Relaxed surfaces of ScNb2Tc2 (I4/mmm)

Miller indices refer to the conventional cell with roughly a = 3.2 Å, c = 16.3 Å. A slab's termination, or an adsorbate's site, needn't be the most stable one. Unless it was free, the lattice is the bulk crystal's, which may come from another functional.

A (001) slab (4 Nb, 2 Sc and 4 Tc atoms), relaxed in r2SCAN with the first 4 atoms held:
10
Lattice="3.2094 0 0 0 3.2094 0 0 0 29.5169" pbc="T T F"
Nb 1.605 1.605 12.469
Tc 0 0 13.872
Sc 1.605 1.605 15.645
Tc 0 0 17.419
Sc 0 0 7.56
Tc 1.605 1.605 9.155
Nb 0 0 10.641
Nb 1.605 1.605 18.816
Nb 0 0 20.657
Tc 1.605 1.605 21.925

A (110) slab (12 Nb, 6 Sc and 12 Tc atoms), relaxed in r2SCAN:
30
Lattice="4.5388 0 0 -2.2694 8.1952 0 0 0 26.247" pbc="T T F"
Sc 0 0 7.389
Nb 0 3.165 7.545
Nb 2.269 5.031 7.545
Tc 2.269 1.836 7.553
Tc 0 6.359 7.553
Sc 2.269 0 9.702
Tc 0 1.752 9.701
Nb 2.269 3.187 9.723
Nb 0 5.008 9.723
Tc 2.269 6.444 9.701
Sc 0 0 11.989
Tc 2.269 1.764 11.991
Nb 0 3.173 12.005
Nb 2.269 5.023 12.005
Tc 0 6.431 11.991
Nb 2.269 3.173 14.242
Nb 0 5.023 14.242
Sc 2.269 0 14.258
Tc 0 1.764 14.256
Tc 2.269 6.431 14.256
Sc 0 0 16.545
Tc 2.269 1.752 16.546
Nb 0 3.187 16.524
Nb 2.269 5.008 16.524
Tc 0 6.444 16.546
Tc 0 1.836 18.694
Nb 2.269 3.165 18.702
Nb 0 5.031 18.702
Tc 2.269 6.359 18.694
Sc 2.269 0 18.858

A (105) slab (12 Nb, 6 Sc and 12 Tc atoms), relaxed in r2SCAN:
30
Lattice="3.2094 0 0 -1.6047 11.469 0 0 0 26.5547" pbc="T T F"
Nb 1.605 11.44 7.537
Nb 1.605 2.525 7.635
Tc 0 4.478 7.575
Sc 1.605 6.907 7.574
Tc 0 9.47 7.71
Tc 0 2.359 9.76
Nb 1.605 9.252 9.772
Nb 1.605 0.211 9.894
Sc 1.605 4.703 9.884
Tc 0 7.083 9.88
Tc 0 0.094 12.021
Nb 1.605 6.994 12.05
Sc 1.605 2.482 12.151
Tc 0 4.874 12.241
Nb 0 9.423 12.196
Tc 1.605 9.326 14.314
Sc 1.605 0.249 14.404
Nb 1.605 4.777 14.358
Tc 0 2.637 14.533
Nb 0 7.206 14.504
Nb 1.605 2.52 16.661
Tc 1.605 7.117 16.675
Sc 0 9.497 16.671
Tc 0 0.372 16.795
Nb 0 4.948 16.782
Tc 1.605 4.73 18.845
Nb 1.605 0.206 18.92
Nb 0 2.76 19.018
Sc 0 7.293 18.981
Tc 1.605 9.722 18.98

A (107) slab (24 Nb, 12 Sc and 24 Tc atoms), relaxed in r2SCAN:
60
Lattice="3.2094 0 0 0 27.8094 0 0 0 26.2495" pbc="T T F"
Sc 0 0.228 7.599
Tc 0 16.393 8.021
Tc 1.605 2.486 8.108
Nb 1.605 18.286 8.143
Nb 0 4.475 8.258
Nb 0 20.816 8.642
Nb 1.605 6.915 8.737
Tc 1.605 22.711 8.892
Tc 0 8.845 8.992
Sc 0 25.159 9.306
Sc 1.605 11.239 9.363
Tc 1.605 27.573 9.777
Tc 0 13.65 9.858
Nb 1.605 15.751 9.992
Nb 0 1.942 10.13
Nb 0 18.136 10.518
Nb 1.605 4.291 10.625
Tc 1.605 20.28 10.711
Tc 0 6.416 10.827
Sc 0 22.589 11.22
Sc 1.605 8.704 11.319
Tc 1.605 24.957 11.64
Tc 0 11.046 11.697
Nb 1.605 13.183 11.894
Nb 0 27.09 11.886
Nb 0 15.541 12.436
Nb 1.605 1.657 12.514
Tc 1.605 17.672 12.589
Tc 0 3.811 12.7
Sc 0 20.012 13.062
Sc 1.605 6.146 13.188
Tc 1.605 22.347 13.55
Tc 0 8.486 13.66
Nb 0 24.501 13.736
Nb 1.605 10.617 13.814
Nb 0 12.975 14.356
Nb 1.605 26.877 14.363
Tc 0 1.201 14.61
Tc 1.605 15.112 14.552
Sc 0 17.453 14.93
Sc 1.605 3.568 15.03
Tc 1.605 19.742 15.422
Tc 0 5.878 15.539
Nb 0 21.866 15.625
Nb 1.605 8.022 15.731
Nb 1.605 24.216 16.12
Nb 0 10.406 16.257
Tc 1.605 12.508 16.392
Tc 0 26.394 16.473
Sc 1.605 0.998 16.943
Sc 0 14.919 16.886
Tc 1.605 17.313 17.257
Tc 0 3.447 17.357
Nb 0 19.243 17.512
Nb 1.605 5.342 17.607
Nb 1.605 21.683 17.992
Nb 0 7.872 18.106
Tc 0 23.671 18.142
Tc 1.605 9.765 18.228
Sc 1.605 25.93 18.651
